Relaxed structures from a DFT study of Ag on Mo's site at the 1/2⟨111⟩ edge dislocation in Mo (Im-3m)

They can include metastable forms and reference structures, such as a clean host or a free molecule. Learned potentials proposed many of the starting structures, and made any amorphous part.

The defect in the perfect supercell (AgMo215), relaxed in PBEsol with the first 40 atoms held:
216
Lattice="21.6841 0 0 10.8421 19.9182 3.8332 0 0 7.6665" pbc="T T T"
Mo 13.553 0 0
Mo 14.456 0 2.556
Mo 14.456 8.853 2.556
Mo 9.035 13.279 2.556
Mo 11.746 13.279 2.556
Mo 14.456 13.279 2.556
Mo 17.167 13.279 2.556
Mo 13.553 2.213 3.833
Mo 13.553 6.639 3.833
Mo 13.553 11.066 3.833
Mo 21.684 15.492 3.833
Mo 24.395 15.492 3.833
Mo 27.105 15.492 3.833
Mo 12.649 0 5.111
Mo 12.649 8.853 5.111
Mo 9.939 13.279 5.111
Mo 12.649 13.279 5.111
Mo 15.36 13.279 5.111
Mo 18.07 13.279 5.111
Mo 23.491 17.705 5.111
Mo 26.202 17.705 5.111
Mo 11.746 11.066 6.389
Mo 14.456 11.066 6.389
Mo 19.877 15.492 6.389
Mo 22.588 15.492 6.389
Mo 25.298 15.492 6.389
Mo 28.009 15.492 6.389
Mo 13.553 8.853 7.667
Mo 10.842 13.279 7.667
Mo 13.553 13.279 7.667
Mo 16.263 13.279 7.667
Mo 24.395 17.705 7.667
Mo 12.649 11.066 8.944
Mo 15.36 11.066 8.944
Mo 20.781 15.492 8.944
Mo 23.491 15.492 8.944
Mo 26.202 15.492 8.944
Mo 28.912 15.492 8.944
Mo 22.588 17.705 10.222
Mo 25.298 17.705 10.222
Mo 8.132 -0.001 0
Mo 10.843 0 0.001
Mo 16.263 0 0
Mo 18.974 0 0
Mo 1.788 2.157 1.313
Mo 4.497 2.239 1.266
Mo 7.232 2.204 1.285
Mo 9.939 2.214 1.278
Mo 12.651 2.212 1.279
Mo 15.358 2.212 1.278
Mo 18.072 2.214 1.276
Mo 20.775 2.211 1.278
Mo 7.234 6.645 1.284
Mo 9.939 6.639 1.278
Mo 12.651 6.641 1.279
Mo 15.358 6.64 1.278
Mo 20.775 6.642 1.278
Mo 23.472 6.69 1.308
Mo 22.608 4.425 2.508
Mo 6.318 0.007 2.554
Mo 11.745 0 2.554
Mo 17.166 -0.001 2.556
Mo 19.878 0.001 2.555
Mo 3.638 4.426 2.615
Mo 6.323 4.428 2.571
Mo 9.034 4.425 2.556
Mo 11.747 4.426 2.558
Mo 14.456 4.426 2.556
Mo 17.167 4.426 2.552
Mo 19.877 4.428 2.56
Mo 6.318 8.846 2.552
Mo 9.037 8.855 2.558
Mo 11.746 8.852 2.555
Mo 17.166 8.854 2.556
Mo 19.878 8.854 2.553
Mo 22.583 8.864 2.56
Mo 25.302 8.855 2.559
Mo 22.587 13.279 2.556
Mo 28.008 13.278 2.557
Mo 2.71 2.204 3.835
Mo 5.427 2.209 3.834
Mo 8.132 2.213 3.834
Mo 10.844 2.213 3.834
Mo 16.263 2.213 3.833
Mo 18.974 2.213 3.834
Mo 21.679 2.211 3.839
Mo 5.427 6.642 3.83
Mo 8.132 6.64 3.834
Mo 10.843 6.639 3.834
Mo 16.262 6.64 3.832
Mo 18.974 6.64 3.833
Mo 21.679 6.644 3.833
Mo 24.396 6.649 3.834
Mo 8.133 11.066 3.832
Mo 10.843 11.066 3.834
Mo 16.262 11.066 3.833
Mo 18.974 11.067 3.834
Mo 21.681 11.072 3.836
Mo 24.395 11.066 3.833
Mo 27.108 11.071 3.831
Mo 10.842 15.492 3.834
Mo 13.554 15.491 3.834
Mo 16.263 15.491 3.835
Mo 18.974 15.492 3.835
Mo 29.816 15.492 3.833
Mo 13.553 19.91 3.835
Mo 16.267 19.913 3.841
Mo 7.228 -0.001 5.114
Mo 9.94 -0.001 5.111
Mo 15.36 0 5.112
Mo 18.069 -0.002 5.109
Mo 20.787 0.007 5.116
Mo 7.229 4.425 5.108
Mo 9.939 4.426 5.115
Mo 12.65 4.426 5.111
Mo 15.359 4.427 5.109
Mo 18.072 4.428 5.111
Mo 20.783 4.425 5.098
Mo 23.468 4.428 5.054
Mo 20.788 8.846 5.113
Mo 7.228 8.852 5.112
Mo 9.94 8.854 5.112
Mo 15.361 8.852 5.112
Mo 18.068 8.856 5.107
Mo 23.484 8.857 5.106
Mo 26.207 8.864 5.107
Mo 7.229 13.28 5.112
Mo 20.781 13.278 5.111
Mo 23.493 13.283 5.111
Mo 26.202 13.28 5.11
Mo 9.938 17.703 5.114
Mo 12.65 17.707 5.113
Mo 15.361 17.703 5.11
Mo 18.074 17.704 5.111
Mo 20.781 17.704 5.111
Mo 28.911 17.705 5.113
Mo 4.498 4.428 5.161
Mo 3.634 2.162 6.359
Mo 6.331 2.211 6.39
Mo 9.034 2.213 6.391
Mo 11.748 2.212 6.389
Mo 14.455 2.212 6.388
Mo 17.166 2.214 6.39
Mo 19.872 2.208 6.384
Mo 22.608 2.238 6.406
Mo 6.33 6.642 6.391
Mo 9.033 6.639 6.391
Mo 11.748 6.64 6.389
Mo 14.454 6.641 6.388
Mo 17.167 6.639 6.389
Mo 19.873 6.649 6.383
Mo 22.609 6.615 6.402
Mo 25.317 6.696 6.357
Mo 6.325 11.068 6.387
Mo 9.036 11.066 6.388
Mo 17.167 11.067 6.389
Mo 19.874 11.067 6.39
Mo 22.587 11.068 6.391
Mo 25.297 11.064 6.388
Mo 9.034 15.491 6.389
Mo 11.745 15.49 6.39
Mo 14.454 15.488 6.389
Mo 17.166 15.493 6.389
Mo 11.74 19.907 6.395
Mo 14.463 19.915 6.395
Mo 19.879 19.915 6.393
Ag 2.712 4.423 7.668
Mo 5.489 4.426 7.678
Mo 8.143 4.426 7.671
Mo 10.847 4.426 7.668
Mo 13.553 4.426 7.667
Mo 16.259 4.426 7.666
Mo 18.963 4.428 7.663
Mo 21.618 4.428 7.657
Mo 5.426 8.858 7.672
Mo 8.131 8.853 7.667
Mo 10.843 8.852 7.667
Mo 16.262 8.853 7.666
Mo 18.974 8.854 7.667
Mo 21.681 8.858 7.66
Mo 24.395 8.86 7.666
Mo 8.131 13.278 7.668
Mo 18.974 13.279 7.665
Mo 21.684 13.28 7.665
Mo 24.394 13.28 7.667
Mo 27.105 13.279 7.666
Mo 10.84 17.7 7.67
Mo 13.553 17.704 7.668
Mo 16.267 17.699 7.664
Mo 18.974 17.704 7.666
Mo 21.686 17.705 7.666
Mo 27.105 17.705 7.666
Mo 29.815 17.705 7.669
Mo 4.497 6.615 8.929
Mo 18.072 6.64 8.943
Mo 7.231 11.068 8.944
Mo 9.939 11.065 8.944
Mo 18.069 11.066 8.946
Mo 20.78 11.068 8.946
Mo 23.491 11.065 8.944
Mo 26.203 11.068 8.943
Mo 9.939 15.493 8.944
Mo 12.65 15.49 8.946
Mo 15.361 15.492 8.944
Mo 18.071 15.49 8.946
Mo 12.646 19.916 8.942
Mo 15.365 19.907 8.941
Mo 19.876 13.281 10.221
Mo 25.297 13.281 10.22
Mo 11.745 17.703 10.225
Mo 14.456 17.706 10.223
Mo 17.168 17.703 10.221
Mo 19.879 17.705 10.221
Mo 28.009 17.706 10.222
Mo 30.717 17.704 10.223
Mo 10.838 19.913 11.496
